Relaxed crystal structures

Al3CrO6 (P-1), relaxed in r2SCAN+U:
{"group": "P-1", "cell": {"a": 10.409, "b": 5.19, "c": 5.199, "alpha": 55.04, "beta": 55.16, "gamma": 55.28}, "sites": [["Cr", "2i", 0.9241, 0.3501, 0.3473], ["Al", "2i", 0.427, 0.3497, 0.3514], ["Al", "2i", 0.8201, 0.1518, 0.1486], ["Al", "2i", 0.3284, 0.1454, 0.1477], ["O", "2i", 0.0274, 0.9468, 0.2375], ["O", "2i", 0.5291, 0.9422, 0.2492], ["O", "2i", 0.8658, 0.5591, 0.9445], ["O", "2i", 0.3768, 0.5554, 0.9447], ["O", "2i", 0.2299, 0.2352, 0.5527], ["O", "2i", 0.7162, 0.2521, 0.561]]}

Al3CrO6 (Cm), relaxed in r2SCAN+U:
{"group": "Cm", "cell": {"a": 11.962, "b": 2.945, "c": 5.676, "beta": 103.45}, "sites": [["Al", "2a", 0.0905, 0, 0.7946], ["Al", "2a", 0.9103, 0, 0.2007], ["Cr", "2a", 0.3392, 0, 0.6707], ["Al", "2a", 0.6543, 0, 0.3095], ["O", "2a", 0.1562, 0, 0.1057], ["O", "2a", 0.8363, 0, 0.8957], ["O", "2a", 0.4929, 0, 0.2543], ["O", "2a", 0.5088, 0, 0.7445], ["O", "2a", 0.8217, 0, 0.4165], ["O", "2a", 0.1677, 0, 0.5572]]}
